Relaxed structures from a DFT study of the aqueous equilibrium [NbF5(H2O)2] + F⁻ ⇌ [NbF6(H2O)]⁻ + H2O

They can include metastable forms and fragments. Learned potentials proposed many of the starting structures.

A dissolved species (5 F, 4 H, 1 Nb and 2 O atoms, singlet), relaxed in B3LYP-D4 in a continuum of water:
12
pbc="F F F"
Nb -0.125 -0.243 0.26
F -1.714 0.533 0.966
F -0.919 -1.991 0.299
F 0.012 1.308 -0.893
F 0.392 -0.83 2.013
F 1.477 -0.929 -0.508
O 1.099 1.333 1.251
O -1.166 -0.639 -1.668
H -1.341 -1.552 -1.952
H 1.521 2.02 0.707
H 1.705 1.096 1.974
H -0.942 -0.106 -2.45

A dissolved species (5 F, 2 H, 1 Nb and 1 O atoms, singlet), relaxed in B3LYP-D4 in a continuum of water:
9
pbc="F F F"
Nb -0.617 -0.324 0.203
F -1.272 1.079 -0.879
F -0.427 -1.438 -1.324
F 0.674 -1.348 1.127
F -0.802 0.792 1.729
F -2.197 -1.22 0.649
O 1.225 0.692 -0.348
H 2.12 0.371 -0.141
H 1.295 1.395 -1.017

A dissolved species with 12 outer waters (5 F, 28 H, 1 Nb and 14 O atoms, singlet), relaxed in B3LYP-D4 in a continuum of water:
48
pbc="F F F"
Nb 2.219 1.009 -0.114
F 1.543 2.397 -1.286
F 2.879 2.597 0.771
F 3.819 1.121 -1.149
F 0.502 1.249 0.865
F 2.65 -0.891 -0.142
O 0.919 0.063 -1.509
O 2.824 0.42 1.852
H 0.14 0.558 -1.912
H 0.608 -0.888 -1.338
H 2.757 1.076 2.619
H 2.482 -0.472 2.18
O 0.124 2.916 3.089
H -0.629 2.615 3.621
H 0.126 2.338 2.303
O -1.227 1.216 -2.5
H -1.674 1.487 -1.651
H -1.787 0.525 -2.887
O -0.366 3.315 -4.117
H -0.727 2.577 -3.577
H -1.038 3.474 -4.797
O -0.011 -2.315 -1.012
H 0.718 -2.976 -0.986
H -0.691 -2.605 -1.675
O -1.989 -2.906 -2.746
H -1.765 -2.661 -3.657
H -2.683 -2.256 -2.465
O -0.656 -1.294 1.423
H -0.336 -0.381 1.299
H -0.458 -1.73 0.555
O -2.141 1.908 -0.072
H -2.611 1.116 0.277
H -1.258 1.853 0.333
O 2.602 2.081 3.869
H 1.683 2.423 3.73
H 2.573 1.598 4.71
O -3.886 -1.178 -1.807
H -3.942 -0.33 -2.273
H -3.656 -0.943 -0.876
O 1.777 -1.859 2.665
H 1.688 -1.915 3.629
H 0.857 -1.763 2.322
O 2.381 -3.634 -0.677
H 2.428 -4.177 0.125
H 2.676 -2.748 -0.396
O -3.213 -0.507 0.778
H -2.365 -0.89 1.114
H -3.862 -0.614 1.49

A dissolved species with 12 outer waters (5 F, 28 H, 1 Nb and 14 O atoms, singlet), relaxed in B3LYP-D4 in a continuum of water:
48
pbc="F F F"
Nb 1.334 0.881 -0.424
F 1.571 1.214 -2.317
F 3.114 1.692 -0.544
F 2.035 -0.899 -0.652
F 0.66 2.671 -0.19
F 0.013 0.372 0.919
O -0.403 0.227 -1.42
O 2.273 0.764 1.516
H -0.651 0.391 -2.401
H -1.171 -0.233 -0.965
H 3.269 0.636 1.627
H 1.811 0.22 2.216
O -2.681 -1.751 -4.032
H -2.515 -2.251 -3.217
H -3.645 -1.645 -4.058
O 4.829 0.285 1.882
H 5.275 0.98 2.39
H 5.237 0.315 0.982
O -2.19 3.164 -0.365
H -2.464 2.474 0.279
H -1.217 3.117 -0.351
O -2.966 2.63 -2.943
H -3.899 2.37 -2.917
H -2.719 2.8 -1.998
O -2.582 1.052 1.507
H -2.824 0.339 0.878
H -1.607 1.012 1.475
O 1.312 -2.792 1.378
H 1.361 -2.157 2.128
H 1.624 -2.277 0.613
O -1.29 0.636 -3.783
H -1.941 1.345 -3.55
H -1.828 -0.179 -3.923
O 5.538 0.394 -0.764
H 6.266 0.981 -1.021
H 4.726 0.917 -0.91
O -1.398 -2.901 1.305
H -1.707 -3.819 1.335
H -0.405 -2.941 1.267
O -1.593 -1.102 3.426
H -2.056 -0.347 3.02
H -1.622 -1.798 2.729
O 1.128 -0.82 3.348
H 1.499 -0.875 4.242
H 0.14 -0.84 3.448
O -2.466 -1.037 -0.345
H -3.052 -1.417 -1.016
H -2.125 -1.797 0.194

A dissolved species with 12 outer waters (5 F, 26 H, 1 Nb and 13 O atoms, singlet), relaxed in B3LYP-D4 in a continuum of water:
45
pbc="F F F"
Nb -2.793 0.222 1.67
F -3.538 1.271 0.249
F -2.86 -1.342 0.519
F -1.841 -0.748 2.992
F -2.886 1.739 2.817
F -4.501 -0.337 2.31
O -1.003 0.696 0.909
H -0.052 0.357 1.255
H -0.865 1.135 -0.054
O -0.659 -3.297 0.668
H -1.462 -2.75 0.701
H -0.192 -2.988 -0.147
O -2.577 3.618 -1.11
H -3.075 3.897 -1.894
H -3.155 2.975 -0.662
O 0.548 -2.268 -1.587
H 0.771 -2.9 -2.311
H -0.242 -1.756 -1.894
O 0.922 -2.49 2.73
H 1.724 -3.034 2.728
H 0.355 -2.855 2
O 1.899 2.086 -1.579
H 2.154 2.663 -0.818
H 2.173 1.177 -1.318
O 2.403 -0.518 -0.746
H 3.285 -0.919 -0.774
H 1.776 -1.196 -1.123
O 1.247 -0.063 1.644
H 1.182 -0.948 2.103
H 1.742 -0.236 0.798
O 2.504 2.109 2.771
H 1.953 2.45 3.491
H 2.038 1.299 2.452
O 2.556 3.719 0.549
H 2.511 3.181 1.38
H 1.874 4.399 0.655
O -0.707 1.659 -1.359
H 0.256 1.91 -1.489
H -1.268 2.472 -1.404
O -1.697 -0.816 -2.172
H -1.381 0.097 -1.988
H -2.218 -1.049 -1.385
O 1.257 -4.063 -3.565
H 1.145 -3.699 -4.458
H 0.697 -4.856 -3.557

A dissolved species with 12 outer waters (5 F, 26 H, 1 Nb and 13 O atoms, singlet), relaxed in B3LYP-D4 in a continuum of water:
45
pbc="F F F"
Nb 0.375 -2.826 1.096
F -1.013 -1.521 1.092
F -0.239 -3.431 -0.623
F 1.937 -3.883 0.911
F 0.885 -2.257 2.855
F -0.657 -4.202 1.898
O 1.515 -1.365 0.262
H 2.462 -1.494 -0.193
H 1.228 -0.387 0.163
O 2.901 -1.801 -3.411
H 3.082 -0.993 -3.914
H 1.915 -1.826 -3.305
O 0.208 -1.904 -2.986
H -0.31 -2.26 -3.749
H 0.036 -2.508 -2.241
O -0.696 0.578 -2.178
H -1.542 0.405 -1.702
H -0.393 -0.307 -2.494
O -1.681 1.542 3.655
H -0.756 1.219 3.565
H -1.605 2.46 4.005
O 3.711 -1.675 -0.872
H 4.282 -0.901 -0.745
H 3.481 -1.69 -1.846
O -1.711 2.22 1
H -0.815 1.936 0.725
H -1.775 1.938 1.949
O -1.222 -2.866 -5.118
H -0.697 -2.881 -5.934
H -1.981 -2.3 -5.329
O 0.733 1.066 -0.021
H 1.467 1.669 -0.218
H 0.231 0.943 -0.89
O 0.889 0.682 3.008
H 0.82 0.83 2.048
H 0.959 -0.284 3.096
O -1.582 4.241 4.357
H -1.557 4.566 3.423
H -0.737 4.517 4.743
O -2.879 0.196 -0.484
H -2.533 -0.58 -0.012
H -2.578 0.955 0.072
O -1.661 4.898 1.676
H -0.851 5.309 1.335
H -1.645 3.971 1.331

A dissolved species (6 F and 1 Nb atoms, charge -1, singlet), relaxed in B3LYP-D4 in a continuum of water:
7
pbc="F F F"
Nb 0 0 0
F 1.751 0.214 -0.743
F -0.178 1.902 0.133
F 0.176 -1.902 -0.131
F -0.757 0.052 -1.758
F -1.751 -0.215 0.742
F 0.759 -0.051 1.757

A dissolved species (6 F, 2 H, 1 Nb and 1 O atoms, charge -1, singlet), relaxed in B3LYP-D4 in a continuum of water:
10
pbc="F F F"
Nb -0.136 -0.651 -0.225
F 0.404 0.136 -1.906
F -1.608 -1.899 -0.059
F 0.501 -2.246 -1.128
F 1.702 -0.716 0.393
F -0.441 -0.521 1.684
F -1.655 0.53 -0.527
O 0.542 1.55 0.309
H 0.893 1.646 1.209
H -0.203 2.172 0.25

A dissolved species with 12 outer waters (6 F, 24 H, 1 Nb and 12 O atoms, charge -1, singlet), relaxed in B3LYP-D4 in a continuum of water:
43
pbc="F F F"
Nb -3.295 1.68 0.318
F -3.712 2.775 -1.175
F -2.744 3.186 1.338
F -3.744 0.092 -0.666
F -5.075 1.812 0.961
F -2.828 0.554 1.822
F -1.481 1.508 -0.338
O 2.916 2.798 0.744
H 3.622 2.682 1.398
H 2.123 2.359 1.138
O -0.902 1.512 3.747
H -1.685 1.142 3.302
H -0.661 0.849 4.413
O 4.775 1.523 -3.397
H 5.672 1.489 -3.034
H 4.186 1.328 -2.628
O -2.321 -2.393 -0.715
H -2.859 -1.587 -0.812
H -1.422 -2.151 -1.069
O 1.001 -1.32 1.227
H 0.923 -0.341 1.334
H 0.142 -1.673 1.562
O -1.564 -2.108 1.945
H -1.965 -1.248 2.154
H -1.881 -2.289 1.027
O 0.693 1.415 1.507
H 0.021 1.558 0.818
H 0.196 1.499 2.357
O 0.501 0.81 -2.369
H -0.115 1.218 -1.738
H 1.402 0.94 -1.979
O 0.207 -1.79 -1.448
H 0.549 -1.641 -0.538
H 0.28 -0.901 -1.87
O 3.469 -1.426 -0.031
H 3.514 -2.165 -0.657
H 2.615 -1.545 0.44
O 3.042 0.987 -1.334
H 3.214 0.119 -0.894
H 3.071 1.654 -0.605
O -3.475 -4.602 -1.894
H -3.351 -4.511 -2.851
H -3.053 -3.797 -1.51

A dissolved species with 12 outer waters (6 F, 24 H, 1 Nb and 12 O atoms, charge -1, singlet), relaxed in B3LYP-D4 in a continuum of water:
43
pbc="F F F"
Nb 0.319 2.247 -0.512
F 1.848 3.154 -1.183
F -0.505 3.916 -0.065
F 1.129 0.551 -0.952
F -0.513 2.273 -2.219
F -1.196 1.31 0.207
F 1.131 2.153 1.228
O 1.229 0.228 5.46
H 2.117 0.551 5.674
H 1.253 0.061 4.488
O -2.779 5.03 -1.419
H -1.987 4.717 -0.947
H -2.463 5.764 -1.969
O -3.66 0.793 -1.18
H -2.882 0.988 -0.629
H -3.734 1.567 -1.793
O 3.397 -1.276 -0.788
H 2.726 -0.579 -0.882
H 3.447 -1.438 0.182
O -2.827 -1.479 -2.42
H -3.166 -0.63 -2.032
H -2.679 -1.288 -3.358
O 1.579 -3.957 1.439
H 1.66 -3.93 0.456
H 0.765 -3.427 1.612
O -3.878 2.957 -2.86
H -3.457 3.717 -2.39
H -3.339 2.824 -3.654
O -0.493 -1.848 -1.06
H -1.326 -1.723 -1.584
H -0.012 -1.007 -1.134
O 1.748 -3.501 -1.321
H 2.398 -2.767 -1.224
H 0.886 -3.029 -1.348
O -0.574 -2.191 1.709
H -0.026 -1.45 2.053
H -0.631 -2.036 0.738
O 3.267 -1.898 1.917
H 4.021 -2.12 2.485
H 2.731 -2.732 1.82
O 1.212 -0.277 2.74
H 1.239 0.557 2.238
H 2.024 -0.776 2.476

A dissolved species with 12 outer waters (6 F, 26 H, 1 Nb and 13 O atoms, charge -1, singlet), relaxed in B3LYP-D4 in a continuum of water:
46
pbc="F F F"
Nb 1.418 1.188 -0.57
F 1.44 -0.465 0.479
F 0.598 1.843 1.079
F 1.454 0.28 -2.266
F 0.399 2.47 -1.597
F 3.307 0.639 -0.653
F 2.443 2.829 -0.288
O -0.623 0.32 -0.711
H -1.043 -0.05 0.122
H -1.332 0.845 -1.195
O -2.536 1.593 -2.009
H -2.589 2.527 -1.673
H -3.398 1.199 -1.805
O -3.65 1.207 1.712
H -4.195 1.219 0.91
H -3.056 0.425 1.603
O -1.791 -3.24 0.237
H -1.473 -2.938 -0.658
H -2.533 -3.841 0.079
O -1.802 -0.773 1.407
H -1.925 -1.693 1.07
H -1.097 -0.831 2.095
O 0.426 -0.905 3.013
H 0.941 -0.711 2.205
H 0.549 -0.128 3.579
O 1.714 -3.494 -1.428
H 2.518 -2.926 -1.394
H 1.482 -3.689 -0.491
O 4 -1.905 -1.453
H 3.791 -1.002 -1.138
H 4.682 -2.229 -0.846
O -2.465 4.111 -0.993
H -2.219 3.865 -0.062
H -3.314 4.573 -0.918
O -1.784 3.235 1.489
H -2.458 2.521 1.601
H -0.94 2.761 1.366
O -0.657 -2.242 -2.003
H -0.576 -1.323 -1.676
H 0.241 -2.638 -1.869
O 0.727 -3.975 1.146
H -0.217 -3.817 0.909
H 0.765 -4.902 1.424
O 5.215 3.084 0.031
H 5.309 4.028 0.225
H 4.254 2.955 -0.086

A dissolved species with 12 outer waters (6 F, 26 H, 1 Nb and 13 O atoms, charge -1, singlet), relaxed in B3LYP-D4 in a continuum of water:
46
pbc="F F F"
Nb 1.362 1.635 -0.531
F 2.179 -0.055 0.118
F 0.994 1.784 1.351
F 1.12 0.787 -2.274
F -0.19 2.61 -1.145
F 3.155 1.767 -1.228
F 1.877 3.499 -0.193
O -0.348 0.198 -0.214
H -0.476 -0.125 0.729
H -1.235 0.554 -0.519
O -0.554 -0.887 -3.789
H -0.552 -1.563 -3.074
H 0.019 -0.19 -3.416
O -0.777 -0.746 2.216
H 0.032 -1.082 2.702
H -1.374 -1.507 2.152
O -2.66 1.194 -1.067
H -2.891 0.77 -1.939
H -2.32 2.075 -1.295
O 1.381 -1.681 3.494
H 1.552 -2.543 3.043
H 2.148 -1.118 3.24
O 1.893 -4.001 2.078
H 1.953 -3.612 1.167
H 1.13 -4.598 2.047
O -2.291 1.474 3.084
H -3.016 1.449 2.42
H -1.725 0.709 2.846
O 2.113 -2.809 -0.371
H 2.264 -1.865 -0.172
H 1.217 -2.803 -0.779
O -0.418 -2.339 -1.419
H -0.433 -1.464 -0.968
H -1.185 -2.82 -1.072
O -3.104 0.049 -3.466
H -2.197 -0.315 -3.642
H -3.688 -0.724 -3.443
O -4.311 1.395 1.127
H -4.841 0.587 1.197
H -3.789 1.286 0.297
O 3.476 -0.096 2.57
H 3.127 -0.045 1.658
H 4.299 -0.602 2.493
O 2.661 5.201 -2.259
H 2.049 5.951 -2.227
H 2.375 4.621 -1.527
